Relaxed crystal structures

CsAu3Te2 (P-3m1), relaxed in r2SCAN+rVV10:
{"group": "P-3m1", "cell": {"a": 6.637, "c": 5.235}, "sites": [["Cs", "1a", 0, 0, 0], ["Au", "3f", 0.5, 0, 0.5], ["Te", "2d", "1/3", "2/3", 0.1628]]}

CsTlY2Te4 (P2/m), relaxed in r2SCAN+rVV10:
{"group": "P2/m", "cell": {"a": 7.706, "b": 4.457, "c": 8.927, "beta": 106.83}, "sites": [["Tl", "1a", 0, 0, 0], ["Cs", "1e", 0.5, 0.5, 0], ["Y", "1g", 0.5, 0, 0.5], ["Y", "1f", 0, 0.5, 0.5], ["Te", "2m", 0.7709, 0, 0.3012], ["Te", "2n", 0.2603, 0.5, 0.2957]]}

FrTlY2Te4 (P2/m), relaxed in r2SCAN+rVV10:
{"group": "P2/m", "cell": {"a": 7.713, "b": 4.461, "c": 9.046, "beta": 106.68}, "sites": [["Tl", "1a", 0, 0, 0], ["Fr", "1e", 0.5, 0.5, 0], ["Y", "1g", 0.5, 0, 0.5], ["Y", "1f", 0, 0.5, 0.5], ["Te", "2m", 0.7724, 0, 0.3048], ["Te", "2n", 0.2602, 0.5, 0.2981]]}

CsTlY2Te4 (P2/m), relaxed in r2SCAN+rVV10:
{"group": "P2/m", "cell": {"a": 7.667, "b": 4.431, "c": 8.732, "beta": 90.18}, "sites": [["Tl", "1a", 0, 0, 0], ["Cs", "1e", 0.5, 0.5, 0], ["Y", "1c", 0, 0, 0.5], ["Y", "1h", 0.5, 0.5, 0.5], ["Te", "2m", 0.6699, 0, 0.3046], ["Te", "2n", 0.1605, 0.5, 0.2959]]}

TlYTe2 (P-3m1), relaxed in r2SCAN+rVV10:
{"group": "P-3m1", "cell": {"a": 4.395, "c": 8.303}, "sites": [["Tl", "1a", 0, 0, 0], ["Y", "1b", 0, 0, 0.5], ["Te", "2d", "1/3", "2/3", 0.2877]]}

FrTlY2Te4 (P2/m), relaxed in r2SCAN+rVV10:
{"group": "P2/m", "cell": {"a": 7.681, "b": 4.436, "c": 8.834, "beta": 90.31}, "sites": [["Tl", "1a", 0, 0, 0], ["Fr", "1e", 0.5, 0.5, 0], ["Y", "1c", 0, 0, 0.5], ["Y", "1h", 0.5, 0.5, 0.5], ["Te", "2m", 0.6702, 0, 0.3083], ["Te", "2n", 0.1588, 0.5, 0.2978]]}

CsTlY2Te4 (R-3m), relaxed in r2SCAN+rVV10:
{"group": "R-3m", "cell": {"a": 4.46, "c": 50.775}, "sites": [["Tl", "3a", 0, 0, 0], ["Cs", "3b", 0, 0, 0.5], ["Y", "6c", 0, 0, 0.2545], ["Te", "6c", 0, 0, 0.1127], ["Te", "6c", 0, 0, 0.3782]]}

CsTlY2Te4 (P63/mmc), relaxed in r2SCAN+rVV10:
{"group": "P6_3/mmc", "cell": {"a": 4.457, "c": 33.837}, "sites": [["Tl", "2a", 0, 0, 0], ["Cs", "2c", "1/3", "2/3", 0.25], ["Y", "4f", "1/3", "2/3", 0.6184], ["Te", "4f", "1/3", "2/3", 0.0674], ["Te", "4e", 0, 0, 0.1692]]}
